Relaxed structures: R-3m CuAlO2(01-12) on Pm-3m BaSnO3(100)

2 cells of CuAlO2(01-12) on 2 of BaSnO3(100), with [01-1-1] along [011]; the film is strained by +2.9% and −0.8% in the plane and −0.3% along its normal. The learned potential PET-MAD placed the film on the substrate, for up to three pairs of terminations. DFT then relaxed up to 6 Å on each side of the interface, with the rest of the substrate held and the rest of the film rigid, and the same atoms of each slab alone.

The interface (16 Al, 10 Ba, 16 Cu, 62 O and 10 Sn atoms), relaxed in r2SCAN+rVV10:
114
Lattice="4.1233 4.1233 0 -4.1233 4.1233 0 0 0 51.2" pbc="T T F"
O 2.059 2.06 6.679
O 2.059 6.183 6.679
Ba -4.122 4.122 6.803
Ba 0.001 4.122 6.803
O 0 2.06 8.739
O -2.061 4.122 8.739
O 2.062 4.122 8.739
Sn -2.063 6.183 8.718
O 0 6.183 8.739
Sn 2.061 6.183 8.718
O -2.063 2.062 10.789
O 2.061 2.062 10.789
Ba -0.003 4.12 10.818
Ba 4.121 4.12 10.818
Sn -2.062 2.062 12.852
O 0 2.062 12.852
Sn 2.062 2.062 12.852
O -2.062 4.123 12.852
O 2.062 4.123 12.852
O 0 6.185 12.852
Ba 0 0 14.914
O -2.062 2.062 14.914
O 2.062 2.062 14.914
Ba 0 4.123 14.914
Sn -2.062 2.062 16.975
O 0 2.062 16.975
Sn 2.062 2.062 16.975
O -2.062 4.123 16.975
O 2.062 4.123 16.975
O 0 6.185 16.975
Ba 0 0 19.037
O -2.062 2.062 19.037
O 2.062 2.062 19.037
Ba 0 4.123 19.037
O 2.058 4.119 21.013
O -0.004 6.183 21.013
Sn 2.071 2.071 21.111
Sn 2.045 6.168 21.088
O -0.005 2.056 21.174
O -2.067 4.118 21.174
O 1.872 5.995 23.148
O 2.228 2.228 23.187
Ba -0.01 4.113 23.153
Ba 4.116 4.116 23.157
O -0.016 2.062 24.853
O -2.061 4.107 24.852
Sn -2.031 2.092 25.14
Sn 1.997 1.996 25.23
O 2.015 4.084 25.639
O -0.038 6.137 25.639
O -1.97 2.152 27.165
O -4.042 4.203 27.25
Al 2.399 4.407 27.509
Al 0.286 6.521 27.509
Cu -0.73 3.392 27.727
Cu -2.827 5.418 27.709
O -1.564 6.681 28.041
O 0.535 4.657 28.058
O 2.651 4.711 29.418
O 0.589 6.773 29.418
Cu -0.221 1.841 29.946
Cu -2.281 3.901 29.946
Al 0.831 4.953 29.895
Al -1.225 7.02 29.915
O 1.046 3.099 30.426
O -1.023 5.168 30.426
O 1.146 5.267 31.743
O -0.915 7.329 31.75
Cu -1.72 2.4 32.259
Al 1.371 3.432 32.259
Cu -3.782 4.462 32.259
Al -0.69 5.493 32.259
O 1.594 1.601 32.78
O -0.467 3.663 32.78
O 1.7 3.754 34.088
O -0.362 5.816 34.088
Al -0.139 3.984 34.609
Cu 2.955 5.014 34.61
Al -2.2 6.045 34.609
Cu 0.893 7.076 34.61
O 0.084 2.153 35.13
O -1.977 4.215 35.13
O 0.19 4.306 36.439
O -1.871 6.368 36.439
Al 0.413 2.474 36.96
Al -1.648 4.536 36.96
Cu 1.445 5.566 36.961
Cu -0.617 7.628 36.961
O 0.636 0.643 37.481
O -1.425 2.705 37.481
O 0.742 2.797 38.79
O -1.32 4.858 38.79
Al -1.096 3.026 39.311
Cu 1.997 4.056 39.311
Al -3.158 5.088 39.311
Cu -0.065 6.118 39.311
O -0.868 1.194 39.826
O -2.929 3.256 39.826
O -0.774 3.349 41.15
O -2.835 5.41 41.15
Cu 0.481 4.6 41.634
Cu -1.581 6.661 41.634
Al -0.539 1.523 41.67
Al -2.601 3.584 41.67
O 3.799 3.798 42.117
O 1.737 5.86 42.117
O -0.263 1.799 43.573
O -2.324 3.861 43.573
Al 3.974 3.974 43.941
Al 1.913 6.036 43.941
Cu 1.022 3.081 44.007
Cu -1.04 5.142 44.007
O 2.278 4.339 44.511
O 0.216 6.401 44.511

The strained slab of R-3m CuAlO2(01-12) alone (16 Al, 16 Cu and 32 O atoms), relaxed in r2SCAN+rVV10:
64
Lattice="4.1233 4.1233 0 -4.1233 4.1233 0 0 0 30.72" pbc="T T F"
O -2.043 2.077 6.639
O -4.105 4.139 6.639
Cu -0.789 3.332 7.158
Al 2.446 4.505 7.211
Cu -2.85 5.393 7.158
Al 0.385 6.567 7.211
O 0.497 4.617 7.574
O -1.565 6.679 7.574
O 2.624 4.683 9.024
O 0.562 6.745 9.024
Cu -0.242 1.817 9.516
Cu -2.303 3.879 9.516
Al 0.775 4.896 9.474
Al -1.286 6.958 9.474
O 1.013 3.073 9.991
O -1.048 5.135 9.991
O 1.109 5.231 11.313
O -0.952 7.292 11.313
Cu -1.754 2.367 11.833
Al 1.337 3.398 11.833
Cu -3.816 4.429 11.833
Al -0.724 5.46 11.833
O 1.56 1.567 12.354
O -0.501 3.629 12.354
O 1.666 3.721 13.662
O -0.396 5.783 13.662
Al 1.889 1.889 14.184
Al -0.172 3.95 14.184
Cu 2.921 4.981 14.184
Cu 0.859 7.042 14.184
O 0.051 2.119 14.705
O -2.011 4.181 14.705
O 0.156 4.273 16.013
O -1.905 6.335 16.013
Al 0.38 2.441 16.534
Al -1.682 4.502 16.534
Cu 1.411 5.532 16.535
Cu -0.651 7.594 16.535
O 0.603 0.61 17.055
O -1.459 2.671 17.055
O 0.708 2.763 18.364
O -1.353 4.825 18.364
Al 0.932 0.931 18.885
Al -1.13 2.993 18.885
Cu 1.963 4.023 18.885
Cu -0.099 6.084 18.885
O -0.901 1.161 19.4
O -2.963 3.222 19.4
O 1.254 1.253 20.724
O -0.808 3.315 20.724
Al -0.573 1.49 21.244
Al -2.635 3.551 21.244
Cu 0.447 4.566 21.209
Cu -1.615 6.628 21.209
O 3.765 3.765 21.691
O 1.703 5.827 21.691
O -0.297 1.766 23.147
O -2.358 3.828 23.147
Al 3.941 3.941 23.515
Al 1.879 6.003 23.515
Cu 0.988 3.047 23.581
Cu -1.073 5.109 23.581
O 2.244 4.306 24.085
O 0.183 6.367 24.085

The interface (16 Al, 10 Ba, 16 Cu, 62 O and 10 Sn atoms), relaxed in r2SCAN+rVV10:
114
Lattice="4.1233 4.1233 0 -4.1233 4.1233 0 0 0 51.2" pbc="T T F"
O -0.001 2.059 6.625
Sn 2.06 2.06 6.644
O -2.059 4.122 6.625
O 2.064 4.122 6.625
O -0.001 6.182 6.625
Sn 2.06 6.184 6.644
Ba -0.002 4.12 8.616
Ba -0.002 8.243 8.616
O -2.062 6.184 8.67
O 2.062 6.184 8.67
O 0.001 2.061 10.726
O -2.059 4.122 10.727
O 2.064 4.122 10.727
Sn -2.061 6.183 10.732
O 0.001 6.184 10.726
Sn 2.062 6.183 10.732
Ba 0 0 12.786
O -2.062 2.062 12.786
O 2.062 2.062 12.786
Ba 0 4.123 12.786
Sn -2.062 2.062 14.848
O 0 2.062 14.848
Sn 2.062 2.062 14.848
O -2.062 4.123 14.848
O 2.062 4.123 14.848
O 0 6.185 14.848
Ba 0 0 16.91
O -2.062 2.062 16.91
O 2.062 2.062 16.91
Ba 0 4.123 16.91
Sn -2.062 2.062 18.971
O 0 2.062 18.971
Sn 2.062 2.062 18.971
O -2.062 4.123 18.971
O 2.062 4.123 18.971
O 0 6.185 18.971
O -2.03 2.094 21.022
Ba -0.006 4.118 21.013
Ba 4.122 4.123 20.998
O 2.026 2.028 21.051
O 2.051 4.149 23.008
O 0.024 6.178 23.007
Sn 2.062 2.064 23.104
O -2.078 4.087 23.15
Sn 2.043 6.168 23.108
O -0.038 2.047 23.151
Ba 4.084 4.086 24.948
O 2.192 2.193 25.066
Ba -0.03 4.097 25.073
O 1.915 6.043 25.417
O -0.018 1.995 27.131
O -2.135 4.111 27.131
Al -1.885 2.245 27.303
Cu 1.284 3.16 27.75
Cu -0.971 5.414 27.748
Al 0.347 0.354 27.84
O 2.519 4.514 28.035
O 0.383 6.65 28.035
O -1.595 2.535 29.409
O 0.5 0.506 29.591
Cu -0.342 3.789 29.922
Al 2.744 4.868 29.935
Al 0.737 6.875 29.935
Cu 1.756 1.764 30.052
O 3.013 3.021 30.46
O 0.917 5.048 30.451
O -1.043 1.046 31.786
O -3.084 3.087 31.786
Cu 0.227 2.296 32.297
Al 3.319 3.327 32.296
Cu -1.835 4.357 32.297
Al 1.257 5.389 32.296
O 1.48 3.558 32.817
O -0.581 5.62 32.817
O 3.647 3.65 34.126
O 1.586 5.711 34.126
Cu 0.779 0.786 34.647
Cu -1.283 2.848 34.647
Al 1.809 3.879 34.647
Al -0.253 5.941 34.647
O 2.032 2.048 35.168
O -0.03 4.11 35.168
O 2.138 4.202 36.476
O 0.076 6.263 36.476
Cu -0.731 1.338 36.998
Al 2.361 2.369 36.997
Cu -2.792 3.4 36.998
Al 0.299 4.431 36.997
O 0.522 2.6 37.519
O -1.539 4.662 37.519
O 2.69 2.692 38.827
O 0.628 4.754 38.827
Al 0.851 2.921 39.348
Cu 3.944 3.951 39.349
Al -1.21 4.983 39.348
Cu 1.883 6.013 39.349
O 1.08 1.089 39.863
O -0.982 3.151 39.863
O 1.174 3.244 41.187
O -0.888 5.305 41.187
Al 1.408 1.418 41.707
Al -0.653 3.48 41.707
Cu 2.428 4.495 41.672
Cu 0.367 6.557 41.672
O -0.439 1.632 42.155
O -2.5 3.694 42.155
O 1.685 1.695 43.61
O -0.377 3.756 43.61
Al -0.263 1.808 43.978
Cu 2.97 2.976 44.044
Al -2.325 3.87 43.978
Cu 0.908 5.037 44.044
O 0.102 0.111 44.548
O -1.959 2.173 44.548
